Relaxed structures from a DFT study of interstitial C at the 1/2⟨111⟩ screw dislocation in Fe (Im-3m)

They can include metastable forms and reference structures, such as a clean host or a free molecule. Learned potentials proposed many of the starting structures, and made any amorphous part.

The defect in the dipole's cell (CFe405, net moment 921.7 μB), relaxed in RPBE with the first 213 atoms held:
406
Lattice="17.6012 -18.291 1.1845 17.6012 18.291 -1.1845 0 0 7.4357" pbc="T T T"
Fe 18.175 15.226 -0.95
Fe 10.001 9.145 -0.533
Fe 13.5 7.113 -0.365
Fe 13.5 11.173 -0.357
Fe 16.994 9.142 -0.29
Fe 20.509 11.158 -0.287
Fe 16.999 13.2 -0.214
Fe 20.507 15.203 -0.15
Fe 5.326 5.087 -0.002
Fe 13.578 -1.058 0.101
Fe 8.832 3.096 0.226
Fe 8.832 7.13 0.232
Fe 4.082 -1.06 0.307
Fe 10.033 -3.1 0.448
Fe 12.335 9.144 0.402
Fe 24.094 -7.122 0.476
Fe 12.337 5.082 0.456
Fe 15.829 7.112 0.529
Fe 15.829 11.173 0.539
Fe 7.635 1 0.646
Fe 19.335 13.184 0.61
Fe 4.149 3.038 0.658
Fe 15.845 3.043 0.66
Fe 6.449 -5.12 0.797
Fe 12.371 0.982 0.752
Fe 15.905 -1.037 0.896
Fe 6.41 -1.088 1.049
Fe 7.658 5.109 0.974
Fe 19.435 -11.172 1.117
Fe 19.435 -7.112 1.126
Fe 15.928 -5.101 1.067
Fe 12.411 -3.106 1.088
Fe 11.17 7.123 1.181
Fe 11.17 11.165 1.188
Fe 22.929 -9.143 1.254
Fe 2.956 0.995 1.304
Fe 11.175 3.049 1.299
Fe 14.663 9.142 1.315
Fe 26.432 -7.129 1.424
Fe 8.831 -5.116 1.43
Fe 8.832 -1.082 1.44
Fe 14.667 5.076 1.375
Fe 18.164 11.166 1.39
Fe 14.668 13.21 1.395
Fe 21.682 13.169 1.386
Fe 18.175 15.226 1.529
Fe 14.706 0.994 1.598
Fe 6.487 3.052 1.626
Fe 5.251 -3.109 1.784
Fe 14.756 -3.084 1.84
Fe 11.251 -1.086 1.834
Fe 18.27 -9.142 1.946
Fe 18.265 -5.085 1.89
Fe 10.001 9.145 1.945
Fe 21.764 -11.173 2.012
Fe 14.754 -7.127 1.953
Fe 21.764 -7.112 2.022
Fe 1.757 -1.038 1.991
Fe 10.005 5.107 1.962
Fe 11.213 -5.118 2.063
Fe 13.5 7.113 2.113
Fe 13.5 11.173 2.122
Fe 25.263 -9.144 2.189
Fe 5.29 0.982 2.15
Fe 16.994 9.142 2.188
Fe 20.509 11.158 2.192
Fe 10.025 0.998 2.265
Fe 13.513 3.035 2.261
Fe 16.999 13.2 2.265
Fe 20.507 15.203 2.328
Fe 7.629 -3.101 2.423
Fe 5.326 5.086 2.477
Fe 17.088 -3.061 2.639
Fe 13.578 -1.058 2.58
Fe 20.597 -13.209 2.74
Fe 8.832 3.096 2.705
Fe 8.832 7.13 2.711
Fe 20.601 -9.142 2.82
Fe 17.1 -7.119 2.755
Fe 13.581 -5.117 2.77
Fe 20.597 -5.076 2.76
Fe 4.082 -1.06 2.785
Fe 24.094 -11.165 2.946
Fe 10.033 -3.1 2.927
Fe 12.337 5.082 2.934
Fe 12.335 9.143 2.881
Fe 24.094 -7.122 2.954
Fe 15.829 7.112 3.008
Fe 15.829 11.173 3.018
Fe 7.635 1 3.124
Fe 4.149 3.038 3.136
Fe 15.845 3.043 3.138
Fe 19.335 13.184 3.089
Fe 12.371 0.982 3.231
Fe 6.449 -5.12 3.276
Fe 19.419 -15.244 3.441
Fe 15.905 -1.037 3.375
Fe 15.928 -5.101 3.546
Fe 6.41 -1.088 3.527
Fe 7.658 5.109 3.453
Fe 19.435 -11.172 3.595
Fe 19.435 -7.112 3.605
Fe 12.411 -3.106 3.567
Fe 22.929 -9.143 3.732
Fe 11.17 7.123 3.659
Fe 11.17 11.165 3.667
Fe 2.956 0.995 3.783
Fe 11.175 3.049 3.777
Fe 14.663 9.142 3.793
Fe 26.432 -7.13 3.903
Fe 8.831 -5.116 3.909
Fe 8.831 -1.082 3.919
Fe 14.667 5.076 3.853
Fe 18.164 11.166 3.868
Fe 14.668 13.21 3.874
Fe 21.682 13.169 3.865
Fe 18.175 15.226 4.007
Fe 14.706 0.994 4.076
Fe 6.487 3.052 4.104
Fe 5.251 -3.109 4.263
Fe 14.755 -3.084 4.319
Fe 11.251 -1.086 4.313
Fe 18.27 -9.142 4.425
Fe 14.754 -7.127 4.431
Fe 18.265 -5.085 4.37
Fe 10.005 5.107 4.44
Fe 10.001 9.145 4.424
Fe 21.764 -11.173 4.492
Fe 21.764 -7.112 4.5
Fe 11.213 -5.118 4.542
Fe 1.757 -1.038 4.47
Fe 5.29 0.982 4.629
Fe 13.5 7.113 4.592
Fe 13.5 11.173 4.6
Fe 25.263 -9.144 4.668
Fe 10.025 0.998 4.744
Fe 13.513 3.035 4.74
Fe 16.994 9.142 4.667
Fe 20.509 11.158 4.67
Fe 16.999 13.2 4.744
Fe 20.507 15.203 4.807
Fe 7.629 -3.101 4.901
Fe 5.326 5.087 4.956
Fe 17.088 -3.061 5.119
Fe 13.578 -1.058 5.058
Fe 20.597 -13.209 5.218
Fe 17.1 -7.119 5.234
Fe 13.581 -5.117 5.249
Fe 20.597 -5.076 5.237
Fe 8.832 3.096 5.183
Fe 8.832 7.13 5.19
Fe 20.601 -9.142 5.298
Fe 4.082 -1.06 5.263
Fe 24.094 -11.165 5.425
Fe 24.094 -7.122 5.433
Fe 10.033 -3.1 5.405
Fe 12.337 5.082 5.413
Fe 12.335 9.144 5.36
Fe 15.829 7.112 5.486
Fe 15.829 11.173 5.496
Fe 7.635 1 5.603
Fe 4.149 3.038 5.614
Fe 15.845 3.043 5.617
Fe 19.335 13.184 5.568
Fe 12.371 0.982 5.71
Fe 6.449 -5.12 5.755
Fe 19.419 -15.244 5.918
Fe 15.905 -1.037 5.853
Fe 7.658 5.109 5.932
Fe 15.928 -5.101 6.024
Fe 12.411 -3.106 6.045
Fe 6.41 -1.088 6.005
Fe 19.435 -11.172 6.074
Fe 19.435 -7.112 6.084
Fe 11.17 7.123 6.138
Fe 11.17 11.165 6.146
Fe 22.929 -9.143 6.211
Fe 2.956 0.995 6.262
Fe 11.175 3.049 6.256
Fe 14.667 5.076 6.332
Fe 14.663 9.142 6.272
Fe 18.164 11.166 6.347
Fe 21.682 13.169 6.343
Fe 26.432 -7.129 6.381
Fe 8.831 -5.116 6.387
Fe 8.831 -1.082 6.398
Fe 14.668 13.21 6.353
Fe 14.706 0.994 6.555
Fe 6.487 3.052 6.583
Fe 5.251 -3.109 6.742
Fe 18.265 -5.085 6.848
Fe 14.755 -3.084 6.796
Fe 11.251 -1.086 6.792
Fe 18.27 -9.142 6.903
Fe 14.754 -7.127 6.91
Fe 1.757 -1.038 6.949
Fe 10.005 5.107 6.919
Fe 21.764 -11.173 6.969
Fe 21.764 -7.112 6.978
Fe 11.213 -5.118 7.021
Fe 25.263 -9.144 7.146
Fe 5.29 0.982 7.108
Fe 10.025 0.998 7.223
Fe 13.513 3.035 7.219
Fe 7.629 -3.101 7.38
Fe 17.088 -3.061 7.596
Fe 20.597 -13.209 7.696
Fe 17.1 -7.119 7.711
Fe 13.581 -5.117 7.726
Fe 20.597 -5.076 7.716
Fe 20.601 -9.142 7.776
Fe 24.094 -11.165 7.903
Fe 19.419 -15.244 8.397
Fe 24.058 9.145 -0.442
Fe 20.5 7.134 -0.29
Fe 20.489 3.082 -0.175
Fe 30.039 3.103 -0.159
Fe 16.994 5.086 -0.234
Fe 17.03 1.013 -0.051
Fe 17.039 17.273 -0.009
Fe 20.551 -1.002 0.068
Fe 26.422 1.07 0.226
Fe 26.425 5.111 0.231
Fe 32.316 -1.002 0.34
Fe 24.088 -3.051 0.36
Fe 10.02 -7.132 0.515
Fe 22.857 7.145 0.464
Fe 19.333 9.146 0.54
Fe 22.871 11.158 0.461
Fe 28.869 1.072 0.551
Fe 22.821 3.1 0.602
Fe 19.326 5.103 0.593
Fe 27.607 -5.108 0.682
Fe 15.848 15.241 0.69
Fe 19.35 1.033 0.767
Fe 28.834 5.123 0.826
Fe 22.883 -0.995 0.922
Fe 15.942 -13.182 1.041
Fe 19.417 -3.046 0.999
Fe 31.118 -3.043 0.993
Fe 27.633 -1 1.01
Fe 15.932 -9.139 1.115
Fe 25.239 7.131 1.145
Fe 12.403 -11.151 1.181
Fe 12.393 -7.13 1.204
Fe 22.928 -5.083 1.201
Fe 31.199 1.049 1.324
Fe 25.21 3.091 1.282
Fe 21.687 9.149 1.318
Fe 8.833 -9.148 1.418
Fe 26.433 -3.096 1.43
Fe 21.667 5.121 1.378
Fe 18.159 7.121 1.382
Fe 18.167 3.061 1.496
Fe 21.67 1.047 1.576
Fe 27.659 3.091 1.632
Fe 18.234 -17.277 1.659
Fe 29.939 -5.088 1.657
Fe 18.226 -1.017 1.712
Fe 14.776 -15.206 1.795
Fe 27.628 7.132 1.791
Fe 18.27 -13.199 1.869
Fe 14.764 -11.152 1.934
Fe 21.749 -3.04 1.879
Fe 25.237 -0.999 1.872
Fe 29.986 -0.996 1.963
Fe 24.057 9.146 2.038
Fe 11.209 -9.142 2.094
Fe 33.518 1.034 2.134
Fe 24.035 5.121 2.099
Fe 25.259 -5.106 2.173
Fe 16.995 5.086 2.244
Fe 20.501 7.133 2.188
Fe 7.643 -7.133 2.334
Fe 24.001 1.071 2.348
Fe 20.491 3.081 2.303
Fe 30.048 3.103 2.311
Fe 17.03 1.012 2.427
Fe 28.779 -3.055 2.507
Fe 20.551 -1.001 2.547
Fe 17.039 17.273 2.47
Fe 17.098 -15.227 2.603
Fe 13.6 -13.165 2.732
Fe 17.105 -11.163 2.742
Fe 26.446 1.07 2.681
Fe 26.445 5.111 2.694
Fe 13.578 -9.137 2.815
Fe 24.089 -3.05 2.839
Fe 32.317 -1.003 2.818
Fe 22.863 7.136 2.94
Fe 22.871 11.157 2.94
Fe 10.02 -7.131 2.994
Fe 28.893 1.052 3.018
Fe 19.333 9.145 3.018
Fe 22.831 3.1 3.072
Fe 19.324 5.103 3.07
Fe 27.606 -5.108 3.161
Fe 19.349 1.032 3.244
Fe 15.848 15.241 3.169
Fe 28.862 5.143 3.292
Fe 22.888 -0.99 3.398
Fe 15.94 -13.182 3.518
Fe 19.417 -3.046 3.477
Fe 31.118 -3.043 3.472
Fe 27.637 -1.002 3.487
Fe 15.932 -9.138 3.594
Fe 25.242 7.122 3.624
Fe 12.409 -11.142 3.658
Fe 12.393 -7.129 3.683
Fe 22.928 -5.082 3.68
Fe 25.194 3.094 3.712
Fe 31.206 1.049 3.803
Fe 21.687 9.147 3.796
Fe 8.831 -9.148 3.898
Fe 26.433 -3.092 3.909
Fe 21.662 5.12 3.854
Fe 18.159 7.121 3.86
Fe 18.165 3.061 3.974
Fe 27.847 3.087 3.998
Fe 18.235 -17.277 4.138
Fe 29.939 -5.087 4.136
Fe 21.667 1.05 4.051
Fe 18.226 -1.017 4.19
Fe 14.778 -15.206 4.273
Fe 18.271 -13.199 4.346
Fe 27.625 7.12 4.273
Fe 14.766 -11.151 4.412
Fe 21.749 -3.039 4.357
Fe 25.242 -0.989 4.354
Fe 29.987 -0.994 4.446
Fe 24.057 9.143 4.516
Fe 11.207 -9.143 4.574
Fe 33.521 1.034 4.614
Fe 24.02 5.119 4.576
Fe 25.26 -5.105 4.652
Fe 16.994 5.087 4.723
Fe 20.5 7.133 4.666
Fe 7.643 -7.133 4.813
Fe 23.986 1.068 4.826
Fe 20.479 3.082 4.779
Fe 30.083 3.102 4.803
Fe 17.03 1.012 4.906
Fe 17.039 17.273 4.948
Fe 28.778 -3.051 4.987
Fe 20.55 -1.001 5.024
Fe 17.099 -15.226 5.081
Fe 13.61 -13.164 5.21
Fe 17.106 -11.163 5.22
Fe 26.434 1.102 5.171
C 26.436 3.08 5.175
Fe 26.435 5.074 5.18
Fe 13.578 -9.137 5.295
Fe 24.089 -3.048 5.316
Fe 32.317 -1.003 5.298
Fe 22.86 7.139 5.419
Fe 22.871 11.156 5.418
Fe 10.02 -7.132 5.473
Fe 28.885 1.07 5.509
Fe 22.788 3.099 5.546
Fe 19.322 5.104 5.55
Fe 19.333 9.145 5.497
Fe 27.606 -5.107 5.639
Fe 15.848 15.242 5.648
Fe 19.347 1.032 5.723
Fe 28.849 5.122 5.784
Fe 22.882 -0.993 5.876
Fe 15.944 -13.181 5.997
Fe 19.417 -3.046 5.956
Fe 31.118 -3.042 5.951
Fe 27.628 -0.99 5.963
Fe 12.407 -11.148 6.138
Fe 15.932 -9.139 6.073
Fe 25.242 7.118 6.099
Fe 12.393 -7.131 6.162
Fe 22.928 -5.082 6.158
Fe 31.202 1.051 6.285
Fe 21.658 5.123 6.336
Fe 18.159 7.122 6.339
Fe 21.687 9.148 6.274
Fe 8.832 -9.151 6.376
Fe 26.433 -3.092 6.386
Fe 25.024 3.085 6.351
Fe 21.663 1.048 6.533
Fe 18.166 3.061 6.455
Fe 18.235 -17.277 6.616
Fe 29.939 -5.087 6.614
Fe 27.676 3.095 6.638
Fe 18.226 -1.017 6.669
Fe 27.625 7.123 6.748
Fe 14.789 -15.205 6.755
Fe 18.271 -13.199 6.826
Fe 21.749 -3.039 6.835
Fe 25.233 -1 6.83
Fe 14.765 -11.152 6.892
Fe 29.981 -0.992 6.923
Fe 11.208 -9.145 7.052
Fe 25.26 -5.106 7.13
Fe 33.519 1.033 7.093
Fe 24.008 5.139 7.068
Fe 7.643 -7.133 7.291
Fe 23.977 1.051 7.317
Fe 28.778 -3.053 7.464
Fe 17.101 -15.227 7.561
Fe 13.606 -13.167 7.691
Fe 17.105 -11.163 7.699
Fe 13.577 -9.139 7.773

The defect in the dipole's cell (CFe405, net moment 921.3 μB), relaxed in RPBE with the first 210 atoms held:
406
Lattice="17.6012 -18.291 1.1845 17.6012 18.291 -1.1845 0 0 7.4357" pbc="T T T"
Fe 10.001 9.145 -0.533
Fe 13.5 7.113 -0.365
Fe 20.51 7.128 -0.298
Fe 16.994 9.142 -0.29
Fe 20.509 11.158 -0.287
Fe 16.999 5.085 -0.235
Fe 17.034 1.014 -0.053
Fe 20.507 15.203 -0.15
Fe 5.326 5.087 -0.002
Fe 13.578 -1.058 0.101
Fe 8.832 3.096 0.226
Fe 8.832 7.13 0.232
Fe 4.082 -1.06 0.307
Fe 10.033 -3.1 0.448
Fe 12.335 9.144 0.402
Fe 24.094 -7.122 0.476
Fe 12.337 5.082 0.456
Fe 15.829 7.112 0.529
Fe 19.336 9.142 0.537
Fe 15.829 11.173 0.539
Fe 22.871 11.155 0.459
Fe 7.635 1 0.646
Fe 19.336 5.101 0.588
Fe 19.335 13.184 0.61
Fe 4.149 3.038 0.658
Fe 15.845 3.043 0.66
Fe 6.449 -5.12 0.797
Fe 12.371 0.982 0.752
Fe 19.359 1.037 0.76
Fe 15.905 -1.037 0.896
Fe 19.419 -3.043 0.995
Fe 6.41 -1.088 1.049
Fe 7.658 5.109 0.974
Fe 19.435 -7.112 1.126
Fe 15.928 -5.101 1.067
Fe 12.411 -3.106 1.088
Fe 11.17 7.123 1.181
Fe 22.929 -9.143 1.254
Fe 11.175 3.049 1.299
Fe 14.663 9.142 1.315
Fe 21.691 9.143 1.312
Fe 8.831 -5.116 1.43
Fe 8.832 -1.082 1.44
Fe 14.667 5.076 1.375
Fe 18.164 7.119 1.379
Fe 18.164 11.166 1.39
Fe 21.682 13.169 1.386
Fe 18.175 3.062 1.495
Fe 14.706 0.994 1.598
Fe 6.487 3.052 1.626
Fe 18.229 -1.014 1.708
Fe 5.251 -3.109 1.784
Fe 14.756 -3.084 1.84
Fe 11.251 -1.086 1.834
Fe 18.265 -5.085 1.89
Fe 10.001 9.145 1.945
Fe 21.764 -11.173 2.012
Fe 21.764 -7.112 2.022
Fe 10.005 5.107 1.962
Fe 11.213 -5.118 2.063
Fe 13.5 7.113 2.113
Fe 25.263 -9.144 2.189
Fe 5.29 0.982 2.15
Fe 16.999 5.085 2.244
Fe 20.51 7.128 2.181
Fe 16.994 9.142 2.188
Fe 20.509 11.158 2.192
Fe 10.025 0.998 2.265
Fe 13.513 3.035 2.261
Fe 20.507 15.203 2.328
Fe 7.629 -3.101 2.423
Fe 17.034 1.014 2.425
Fe 5.326 5.086 2.477
Fe 17.088 -3.061 2.639
Fe 13.578 -1.058 2.58
Fe 8.832 3.096 2.705
Fe 8.832 7.13 2.711
Fe 20.601 -9.142 2.82
Fe 17.1 -7.119 2.755
Fe 13.581 -5.117 2.77
Fe 20.597 -5.076 2.76
Fe 4.082 -1.06 2.785
Fe 24.094 -11.165 2.946
Fe 10.033 -3.1 2.927
Fe 12.337 5.082 2.934
Fe 12.335 9.143 2.881
Fe 22.871 11.155 2.938
Fe 24.094 -7.122 2.954
Fe 15.829 7.112 3.008
Fe 19.336 9.142 3.016
Fe 15.829 11.173 3.018
Fe 7.635 1 3.124
Fe 4.149 3.038 3.136
Fe 15.845 3.043 3.138
Fe 19.336 5.101 3.067
Fe 19.335 13.184 3.089
Fe 12.371 0.982 3.231
Fe 19.359 1.037 3.239
Fe 6.449 -5.12 3.276
Fe 15.905 -1.037 3.375
Fe 15.928 -5.101 3.546
Fe 19.419 -3.043 3.475
Fe 6.41 -1.088 3.527
Fe 7.658 5.109 3.453
Fe 19.435 -7.112 3.605
Fe 12.411 -3.106 3.567
Fe 22.929 -9.143 3.732
Fe 11.17 7.123 3.659
Fe 11.175 3.049 3.777
Fe 14.663 9.142 3.793
Fe 21.691 9.143 3.791
Fe 8.831 -5.116 3.909
Fe 8.831 -1.082 3.919
Fe 14.667 5.076 3.853
Fe 18.164 7.119 3.858
Fe 18.164 11.166 3.868
Fe 21.682 13.169 3.865
Fe 18.175 3.062 3.973
Fe 14.706 0.994 4.076
Fe 6.487 3.052 4.104
Fe 18.229 -1.014 4.188
Fe 5.251 -3.109 4.263
Fe 14.755 -3.084 4.319
Fe 11.251 -1.086 4.313
Fe 18.265 -5.085 4.37
Fe 10.005 5.107 4.44
Fe 10.001 9.145 4.424
Fe 21.764 -11.173 4.492
Fe 21.764 -7.112 4.5
Fe 11.213 -5.118 4.542
Fe 5.29 0.982 4.629
Fe 13.5 7.113 4.592
Fe 25.263 -9.144 4.668
Fe 10.025 0.998 4.744
Fe 13.513 3.035 4.74
Fe 16.999 5.085 4.722
Fe 20.51 7.128 4.66
Fe 16.994 9.142 4.667
Fe 20.509 11.158 4.67
Fe 20.507 15.203 4.807
Fe 7.629 -3.101 4.901
Fe 17.034 1.014 4.904
Fe 5.326 5.087 4.956
Fe 17.088 -3.061 5.119
Fe 13.578 -1.058 5.058
Fe 17.1 -7.119 5.234
Fe 13.581 -5.117 5.249
Fe 20.597 -5.076 5.237
Fe 8.832 3.096 5.183
Fe 8.832 7.13 5.19
Fe 20.601 -9.142 5.298
Fe 4.082 -1.06 5.263
Fe 24.094 -11.165 5.425
Fe 24.094 -7.122 5.433
Fe 10.033 -3.1 5.405
Fe 12.337 5.082 5.413
Fe 12.335 9.144 5.36
Fe 22.871 11.155 5.416
Fe 19.336 5.101 5.546
Fe 15.829 7.112 5.486
Fe 19.336 9.142 5.494
Fe 15.829 11.173 5.496
Fe 7.635 1 5.603
Fe 4.149 3.038 5.614
Fe 15.845 3.043 5.617
Fe 19.335 13.184 5.568
Fe 12.371 0.982 5.71
Fe 19.359 1.037 5.717
Fe 6.449 -5.12 5.755
Fe 15.905 -1.037 5.853
Fe 7.658 5.109 5.932
Fe 15.928 -5.101 6.024
Fe 12.411 -3.106 6.045
Fe 19.419 -3.043 5.954
Fe 6.41 -1.088 6.005
Fe 19.435 -7.112 6.084
Fe 11.17 7.123 6.138
Fe 22.929 -9.143 6.211
Fe 11.175 3.049 6.256
Fe 14.667 5.076 6.332
Fe 18.164 7.119 6.337
Fe 14.663 9.142 6.272
Fe 21.691 9.143 6.27
Fe 18.164 11.166 6.347
Fe 21.682 13.169 6.343
Fe 8.831 -5.116 6.387
Fe 8.831 -1.082 6.398
Fe 18.175 3.062 6.452
Fe 14.706 0.994 6.555
Fe 6.487 3.052 6.583
Fe 5.251 -3.109 6.742
Fe 18.229 -1.014 6.666
Fe 18.265 -5.085 6.848
Fe 14.755 -3.084 6.796
Fe 11.251 -1.086 6.792
Fe 10.005 5.107 6.919
Fe 21.764 -11.173 6.969
Fe 21.764 -7.112 6.978
Fe 11.213 -5.118 7.021
Fe 25.263 -9.144 7.146
Fe 5.29 0.982 7.108
Fe 10.025 0.998 7.223
Fe 13.513 3.035 7.219
Fe 7.629 -3.101 7.38
Fe 17.088 -3.061 7.596
Fe 17.1 -7.119 7.711
Fe 13.581 -5.117 7.726
Fe 20.597 -5.076 7.716
Fe 20.601 -9.142 7.776
Fe 24.094 -11.165 7.903
Fe 24.047 9.156 -0.404
Fe 13.5 11.162 -0.387
Fe 24.017 5.128 -0.284
Fe 17.001 13.192 -0.251
Fe 20.509 3.075 -0.152
Fe 30.016 3.103 -0.164
Fe 17.019 17.262 -0.101
Fe 24.047 1.045 0.036
Fe 20.562 -0.999 0.091
Fe 32.283 -1.033 0.149
Fe 24.081 -3.052 0.351
Fe 26.379 5.135 0.439
Fe 10.017 -7.129 0.541
Fe 27.584 -1.078 0.544
Fe 22.855 7.138 0.498
Fe 27.592 -5.114 0.615
Fe 15.84 15.224 0.586
Fe 22.843 3.086 0.675
Fe 31.112 -3.096 0.816
Fe 15.938 -13.181 1.028
Fe 22.899 -1 0.994
Fe 26.405 1.025 0.994
Fe 28.789 5.108 0.981
Fe 19.439 -11.171 1.113
Fe 15.932 -9.137 1.119
Fe 31.134 1.018 1.086
Fe 12.385 -11.159 1.243
Fe 12.391 -7.133 1.221
Fe 22.924 -5.083 1.197
Fe 25.215 7.146 1.241
Fe 11.164 11.16 1.159
Fe 26.415 -3.086 1.332
Fe 2.952 0.993 1.287
Fe 14.669 13.188 1.321
Fe 26.428 -7.127 1.405
Fe 21.672 5.112 1.407
Fe 8.82 -9.138 1.479
Fe 25.181 3.097 1.471
Fe 18.172 15.22 1.482
Fe 18.217 -17.283 1.607
Fe 29.933 -5.117 1.564
Fe 29.954 -1.093 1.594
Fe 21.702 1.043 1.634
Fe 14.766 -15.211 1.744
Fe 18.272 -13.199 1.858
Fe 14.764 -11.146 1.944
Fe 18.273 -9.14 1.944
Fe 21.75 -3.039 1.892
Fe 27.598 7.134 1.905
Fe 14.754 -7.127 1.957
Fe 1.75 -1.041 1.956
Fe 25.241 -1.021 1.96
Fe 33.483 1.022 2.027
Fe 11.198 -9.145 2.146
Fe 25.253 -5.101 2.141
Fe 27.532 3.114 2.127
Fe 24.048 9.154 2.073
Fe 13.5 11.162 2.092
Fe 24.014 5.125 2.194
Fe 17.001 13.193 2.227
Fe 28.763 -3.106 2.319
Fe 28.776 0.869 2.277
Fe 20.509 3.075 2.326
Fe 30.083 3.131 2.27
Fe 7.639 -7.127 2.355
Fe 17.019 17.263 2.378
Fe 24.049 1.044 2.515
Fe 17.092 -15.23 2.566
Fe 20.562 -0.999 2.569
Fe 32.283 -1.03 2.63
Fe 13.598 -13.152 2.745
Fe 20.599 -13.21 2.736
Fe 17.109 -11.16 2.738
Fe 13.571 -9.143 2.84
Fe 24.081 -3.052 2.83
Fe 26.374 5.131 2.915
Fe 10.017 -7.13 3.019
Fe 27.584 -1.086 3.025
Fe 22.855 7.139 2.976
Fe 27.591 -5.115 3.094
Fe 15.839 15.224 3.064
Fe 22.839 3.086 3.152
Fe 31.108 -3.089 3.296
Fe 19.42 -15.247 3.423
Fe 15.945 -13.178 3.506
Fe 22.899 -1 3.472
Fe 26.396 1.026 3.475
C 28.778 2.364 3.504
Fe 28.787 5.124 3.462
Fe 19.439 -11.171 3.592
Fe 15.931 -9.138 3.599
Fe 31.136 1.019 3.57
Fe 11.164 11.16 3.638
Fe 12.384 -11.159 3.722
Fe 12.391 -7.133 3.7
Fe 22.924 -5.082 3.676
Fe 25.214 7.149 3.72
Fe 26.412 -3.088 3.812
Fe 2.952 0.993 3.766
Fe 14.668 13.189 3.8
Fe 26.428 -7.127 3.884
Fe 25.165 3.105 3.948
Fe 21.671 5.112 3.885
Fe 8.82 -9.14 3.957
Fe 29.933 -5.115 4.043
Fe 18.172 15.22 3.961
Fe 18.218 -17.283 4.086
Fe 29.939 -1.076 4.078
Fe 21.701 1.043 4.112
Fe 14.773 -15.204 4.226
Fe 18.274 -13.199 4.337
Fe 14.762 -11.15 4.423
Fe 18.272 -9.14 4.423
Fe 14.754 -7.127 4.436
Fe 21.75 -3.039 4.371
Fe 1.75 -1.041 4.434
Fe 25.241 -1.017 4.438
Fe 27.599 7.136 4.384
Fe 33.479 1.022 4.505
Fe 11.198 -9.145 4.624
Fe 25.252 -5.101 4.62
Fe 24.048 9.155 4.552
Fe 13.5 11.162 4.571
Fe 27.459 3.16 4.68
Fe 24.009 5.13 4.673
Fe 17.001 13.192 4.706
Fe 7.639 -7.127 4.833
Fe 28.761 -3.102 4.797
Fe 28.759 0.919 4.845
Fe 20.509 3.075 4.805
Fe 30.035 3.135 4.826
Fe 17.019 17.263 4.856
Fe 17.096 -15.231 5.046
Fe 20.562 -0.999 5.048
Fe 24.043 1.045 4.993
Fe 32.281 -1.03 5.107
Fe 13.593 -13.163 5.226
Fe 20.599 -13.21 5.214
Fe 17.108 -11.161 5.217
Fe 13.571 -9.144 5.318
Fe 24.081 -3.051 5.308
Fe 26.361 5.155 5.4
Fe 10.017 -7.13 5.498
Fe 27.578 -1.081 5.504
Fe 22.854 7.14 5.456
Fe 15.839 15.224 5.542
Fe 27.592 -5.115 5.573
Fe 22.842 3.086 5.632
Fe 31.107 -3.086 5.775
Fe 19.421 -15.248 5.901
Fe 28.782 5.115 5.946
Fe 15.942 -13.181 5.986
Fe 22.899 -1 5.951
Fe 26.398 1.032 5.958
Fe 19.439 -11.171 6.071
Fe 15.931 -9.139 6.077
Fe 31.126 1.023 6.05
Fe 11.164 11.161 6.116
Fe 12.385 -11.158 6.201
Fe 12.391 -7.133 6.178
Fe 22.924 -5.083 6.154
Fe 2.952 0.993 6.244
Fe 25.21 7.156 6.201
Fe 26.413 -3.089 6.29
Fe 14.669 13.187 6.277
Fe 8.82 -9.138 6.436
Fe 26.428 -7.127 6.363
Fe 25.173 3.101 6.43
Fe 21.673 5.112 6.365
Fe 18.172 15.22 6.439
Fe 29.933 -5.115 6.521
Fe 18.217 -17.283 6.564
Fe 29.944 -1.072 6.555
Fe 21.701 1.043 6.591
Fe 14.765 -15.209 6.703
Fe 18.273 -13.199 6.815
Fe 21.75 -3.039 6.85
Fe 14.76 -11.153 6.902
Fe 18.272 -9.14 6.902
Fe 14.754 -7.128 6.914
Fe 1.75 -1.041 6.913
Fe 25.242 -1.019 6.918
Fe 27.597 7.136 6.864
Fe 33.48 1.022 6.984
Fe 11.198 -9.145 7.103
Fe 25.253 -5.102 7.099
Fe 27.537 3.107 7.104
Fe 7.639 -7.126 7.312
Fe 28.763 -3.1 7.276
Fe 28.768 0.956 7.289
Fe 17.094 -15.231 7.523
Fe 13.585 -13.163 7.706
Fe 20.599 -13.21 7.693
Fe 17.108 -11.162 7.696
Fe 13.571 -9.143 7.797
Fe 19.421 -15.247 8.38
